Relaxed structures: P63mc CdS(0001)A on R-3c Ga2O3(0001)

4 cells of CdS(0001)A on 3 of Ga2O3(0001), with [2-1-10] along [10-10]; the film is strained by +4.1% and +4.1% in the plane and −4.0% along its normal. The learned potential PET-MAD placed the film on the substrate, for up to three pairs of terminations. DFT then relaxed up to 6 Å on each side of the interface, with the rest of the substrate held and the rest of the film rigid, and the same atoms of each slab alone.

The strained slab of P63mc CdS(0001)A alone (28 Cd and 28 S atoms), relaxed in r2SCAN+rVV10:
56
Lattice="0 8.6351 0 -7.4782 -4.3175 0 0 0 33.6" pbc="T T F"
S -3.824 -1.903 6.639
S -7.429 0.18 6.638
S -3.825 2.253 6.635
Cd -1.353 2.455 6.637
Cd -4.885 4.493 6.637
Cd -1.354 6.539 6.64
S -0.038 0.177 6.687
Cd -3.813 -1.935 9.16
Cd -7.459 0.17 9.159
Cd -3.813 2.272 9.155
Cd -0.041 0.171 9.266
S -1.295 2.341 9.913
S -5.014 4.488 9.913
S -1.294 6.638 9.913
S -5.028 0.17 9.968
Cd -5.027 0.172 12.468
Cd -1.288 2.331 12.468
Cd -5.027 4.49 12.468
Cd -1.288 6.649 12.468
S -3.781 -1.986 13.153
S -0.042 0.173 13.153
S -3.781 2.331 13.153
S -0.042 4.49 13.153
Cd -3.779 -1.988 15.713
Cd -0.04 0.171 15.713
Cd -3.779 2.33 15.713
Cd -0.04 4.489 15.713
S -5.026 0.171 16.399
S -1.287 2.33 16.399
S -5.026 4.489 16.399
S -1.287 6.647 16.399
Cd -5.027 0.172 18.956
Cd -1.288 2.331 18.956
Cd -5.027 4.49 18.956
Cd -1.288 6.649 18.956
S -3.781 -1.986 19.642
S -0.042 0.173 19.642
S -3.781 2.331 19.642
S -0.042 4.49 19.642
Cd -3.779 -1.988 22.201
Cd -0.04 0.171 22.201
Cd -3.779 2.33 22.201
Cd -0.04 4.489 22.201
S -1.282 2.323 22.794
S -5.035 4.49 22.798
S -1.282 6.656 22.793
S -5.027 0.17 23.031
Cd -1.189 2.139 25.311
Cd -5.25 4.493 25.313
Cd -1.17 6.837 25.31
Cd -5.027 0.168 25.613
S -3.72 -2.09 26.122
S -3.726 2.436 26.131
S -0.166 4.488 26.131
S -0.044 0.176 26.309
Cd -2.542 4.492 26.961

The interface (28 Cd, 48 Ga, 72 O and 28 S atoms), relaxed in r2SCAN+rVV10:
176
Lattice="0 8.6351 0 -7.4782 -4.3175 0 0 0 53.76" pbc="T T F"
Ga -2.493 -1.439 7.027
Ga -4.986 2.878 7.027
Ga 0 2.878 7.027
O -5.712 -1.377 7.161
O -3.431 0.06 7.162
O -5.817 1.317 7.162
O -0.831 1.317 7.162
O -3.219 2.94 7.161
O -5.924 4.377 7.162
O -0.939 4.377 7.162
O -3.324 5.635 7.162
O -0.726 7.258 7.161
Ga -4.987 -2.879 8.051
Ga -2.494 1.438 8.051
Ga -0.001 5.756 8.051
Ga -4.986 0 8.404
Ga -0.001 0 8.404
Ga -2.493 4.318 8.404
O -6.526 -2.884 9.402
O -4.22 -1.541 9.401
O -6.703 0.106 9.401
O -1.718 0.107 9.401
O -4.033 1.434 9.402
O -6.713 2.776 9.401
O -1.727 2.776 9.401
O -4.21 4.424 9.401
O -1.54 5.751 9.402
Ga -2.494 -1.439 10.258
Ga -4.986 2.879 10.258
Ga -0.001 2.879 10.258
Ga -4.986 -2.878 10.82
Ga -2.493 1.44 10.82
Ga 0 5.757 10.82
O -5.966 -1.439 11.651
O -3.249 -0.129 11.651
O -5.742 1.568 11.651
O -0.756 1.568 11.651
O -3.473 2.878 11.651
O -5.742 4.188 11.651
O -0.756 4.188 11.651
O -3.249 5.886 11.651
O -0.98 7.196 11.651
Ga -4.986 0 12.476
Ga 0 0 12.476
Ga -2.493 4.318 12.476
Ga -2.493 -1.439 13.064
Ga -4.986 2.878 13.064
Ga 0 2.878 13.064
O -6.722 -3.008 13.888
O -4.229 -1.31 13.888
O -6.498 0 13.888
O -1.513 0 13.888
O -4.229 1.31 13.888
O -6.722 3.008 13.888
O -1.736 3.008 13.888
O -4.005 4.318 13.888
O -1.736 5.628 13.888
Ga -4.986 -2.878 14.712
Ga -2.493 1.439 14.712
Ga 0 5.757 14.712
Ga -4.986 0 15.301
Ga 0 0 15.301
Ga -2.493 4.318 15.301
O -5.742 -1.568 16.125
O -3.249 0.129 16.125
O -5.966 1.439 16.125
O -0.98 1.439 16.125
O -3.249 2.749 16.125
O -5.742 4.447 16.125
O -0.756 4.447 16.125
O -3.473 5.757 16.125
O -0.756 7.067 16.125
Ga -2.493 -1.439 16.949
Ga -4.986 2.878 16.949
Ga 0 2.878 16.949
Ga -4.986 -2.878 17.538
Ga -2.493 1.439 17.538
Ga 0 5.757 17.538
O -6.726 -2.764 18.352
O -4.007 -1.44 18.353
O -6.708 -0.126 18.352
O -1.736 -0.127 18.353
O -4.238 1.565 18.355
O -6.497 2.888 18.355
O -1.523 2.889 18.352
O -4.221 4.182 18.355
O -1.735 5.885 18.353
Ga -4.976 -0.008 19.188
Ga -0.012 -0.005 19.188
Ga -2.491 4.33 19.188
Ga -4.986 2.878 19.734
Ga 0 2.878 19.724
Ga -2.493 -1.439 19.774
O -5.771 -1.334 20.598
O -3.465 0.025 20.572
O -0.763 1.347 20.598
O -5.762 1.359 20.646
O -3.282 2.966 20.647
O -5.912 4.31 20.647
O -0.945 4.304 20.598
O -3.275 5.622 20.573
O -0.739 7.306 20.572
Ga -4.974 -2.87 21.601
Ga -2.492 1.425 21.602
Ga -0.013 5.763 21.601
Ga -4.979 0 21.952
Ga -2.496 4.324 21.953
Ga -0.004 8.629 21.953
O -4.252 -1.511 22.755
O -1.676 0.119 22.755
Ga 0 2.878 22.849
O -1.552 5.709 22.755
O -6.542 -2.947 22.859
O -6.641 0.125 22.859
O -4.053 1.362 22.907
O -6.765 2.829 22.907
O -1.774 2.821 22.859
Ga -4.986 2.878 22.874
O -4.138 4.444 22.908
Ga -2.493 -1.439 23.174
S -2.496 -1.44 25.39
Cd -3.661 0.615 26.391
Cd -3.698 5.159 26.381
Cd -0.135 7.172 26.392
S -4.989 2.879 26.887
Cd -0.006 2.875 27.252
S -5.059 -1.426 27.371
S -1.206 0.768 27.378
S -1.232 4.968 27.372
Cd -4.987 2.883 29.575
Cd -4.963 -1.436 29.882
Cd -1.262 0.702 29.888
Cd -1.261 5.062 29.883
S -3.743 0.721 30.516
S -0.004 2.88 30.516
S -3.743 5.039 30.516
S -0.004 7.197 30.516
Cd -3.745 0.72 33.074
Cd -0.006 2.879 33.074
Cd -3.745 5.038 33.074
Cd -0.006 7.197 33.074
S -4.991 -1.438 33.76
S -1.252 0.721 33.76
S -4.991 2.879 33.76
S -1.252 5.038 33.76
Cd -4.989 -1.437 36.319
Cd -1.25 0.722 36.319
Cd -4.989 2.881 36.319
Cd -1.25 5.039 36.319
S -3.743 0.721 37.005
S -0.004 2.88 37.005
S -3.743 5.039 37.005
S -0.004 7.197 37.005
Cd -3.745 0.72 39.563
Cd -0.006 2.879 39.563
Cd -3.745 5.038 39.563
Cd -0.006 7.197 39.563
S -4.991 -1.438 40.248
S -1.252 0.721 40.248
S -4.991 2.879 40.248
S -1.252 5.038 40.248
Cd -4.983 -1.426 42.804
Cd -1.273 0.717 42.803
Cd -4.983 2.86 42.803
Cd -1.254 5.034 42.801
S -3.747 0.717 43.429
S -0.012 2.882 43.482
S -3.739 5.034 43.482
S -0.012 7.186 43.479
Cd -7.231 -1.898 45.97
Cd -3.754 0.715 46.003
Cd -7.231 3.327 45.965
Cd -4.271 5.028 45.967
S -4.972 -1.404 46.825
S -1.31 0.714 46.824
S -4.976 2.83 46.829

The strained slab of P63mc CdS(0001)A alone (28 Cd and 28 S atoms), relaxed in r2SCAN+rVV10:
56
Lattice="0 8.6351 0 -7.4782 -4.3175 0 0 0 35.84" pbc="T T F"
S -2.502 -1.444 6.956
Cd -3.595 0.447 8.386
Cd -3.594 5.298 8.383
Cd -0.319 7.191 8.386
S -4.992 2.878 8.869
S -5.05 -1.444 9.409
S -1.229 0.763 9.412
Cd -0.01 2.873 9.37
S -1.227 4.985 9.41
Cd -4.993 2.877 11.47
Cd -4.95 -1.442 11.929
Cd -1.277 0.678 11.931
Cd -1.277 5.072 11.929
S -3.748 0.715 12.526
S -0.009 2.873 12.526
S -3.748 5.032 12.526
S -0.009 7.191 12.526
Cd -3.75 0.714 15.084
Cd -0.011 2.873 15.084
Cd -3.75 5.031 15.084
Cd -0.011 7.19 15.084
S -4.997 -1.444 15.77
S -1.258 0.714 15.77
S -4.997 2.873 15.77
S -1.258 5.032 15.77
Cd -4.995 -1.444 18.329
Cd -1.256 0.715 18.329
Cd -4.995 2.874 18.329
Cd -1.256 5.033 18.329
S -3.748 0.715 19.015
S -0.009 2.873 19.015
S -3.748 5.032 19.015
S -0.009 7.191 19.015
Cd -3.75 0.714 21.573
Cd -0.011 2.873 21.573
Cd -3.75 5.031 21.573
Cd -0.011 7.19 21.573
S -4.997 -1.444 22.258
S -1.258 0.714 22.258
S -4.997 2.873 22.258
S -1.258 5.032 22.258
Cd -4.989 -1.433 24.814
Cd -1.278 0.711 24.813
Cd -4.989 2.853 24.813
Cd -1.26 5.027 24.811
S -3.753 0.711 25.439
S -0.018 2.875 25.492
S -3.745 5.027 25.492
S -0.018 7.18 25.489
Cd -7.236 -1.904 27.98
Cd -3.76 0.709 28.013
Cd -7.237 3.32 27.975
Cd -4.276 5.021 27.977
S -4.978 -1.411 28.835
S -1.316 0.708 28.834
S -4.981 2.823 28.839
